Relaxed structures from a DFT study of gaseous TiCl3(NEt2); name: trichloro(diethylamido)titanium

They can include metastable forms and fragments. An ion may have rearranged or come apart. Learned potentials proposed many of the starting structures.

The neutral form of TiCl3(NEt2) (4 C, 3 Cl, 10 H, 1 N and 1 Ti atoms, singlet), relaxed in ωB97X-D3(BJ):
19
pbc="F F F"
Ti -1.982 0.95 0.523
Cl -1.874 2.104 2.376
Cl -3.382 -0.743 0.732
Cl -2.534 2.223 -1.195
C 1.311 -1.051 1.541
C 0.902 0.317 1.003
N -0.333 0.276 0.225
C -0.341 -0.482 -1.032
C 0.579 0.107 -2.094
H 1.562 -1.754 0.732
H 2.2 -0.951 2.182
H 0.499 -1.49 2.141
H 1.705 0.746 0.38
H 0.741 1.016 1.836
H -1.378 -0.493 -1.418
H -0.102 -1.538 -0.821
H 0.318 1.16 -2.284
H 1.635 0.055 -1.791
H 0.474 -0.452 -3.036

The cation of TiCl3(NEt2) (4 C, 3 Cl, 10 H, 1 N and 1 Ti atoms, charge +1, doublet), relaxed in ωB97X-D3(BJ):
19
pbc="F F F"
Ti -1.625 1.216 0.848
Cl -0.705 2.884 1.803
Cl -2.529 -0.158 2.201
Cl -2.892 1.774 -0.77
C 2.227 0.792 0.506
C 1.048 -0.11 0.915
N -0.097 0.145 0.065
C -0.138 -0.482 -1.238
C -1.155 -1.638 -1.213
H 1.965 1.854 0.618
H 3.075 0.57 1.168
H 2.536 0.603 -0.532
H 0.769 0.08 1.963
H 1.323 -1.174 0.808
H 0.865 -0.847 -1.503
H -0.458 0.276 -1.972
H -0.878 -2.391 -0.461
H -2.173 -1.278 -1.003
H -1.158 -2.116 -2.204

The anion of TiCl3(NEt2) (4 C, 3 Cl, 10 H, 1 N and 1 Ti atoms, charge -1, doublet), relaxed in ωB97X-D3(BJ):
19
pbc="F F F"
Ti -1.938 0.922 0.602
Cl -1.697 2.334 2.427
Cl -3.154 -0.973 1.18
Cl -2.768 2.113 -1.214
C 1.048 -1.109 1.741
C 0.944 0.191 0.934
N -0.238 0.251 0.095
C -0.155 -0.472 -1.163
C 0.572 0.311 -2.26
H 1.082 -1.991 1.081
H 1.957 -1.117 2.368
H 0.169 -1.216 2.394
H 1.861 0.322 0.324
H 0.913 1.043 1.632
H -1.182 -0.69 -1.51
H 0.323 -1.462 -1.02
H 0.038 1.254 -2.454
H 1.604 0.556 -1.957
H 0.622 -0.268 -3.199
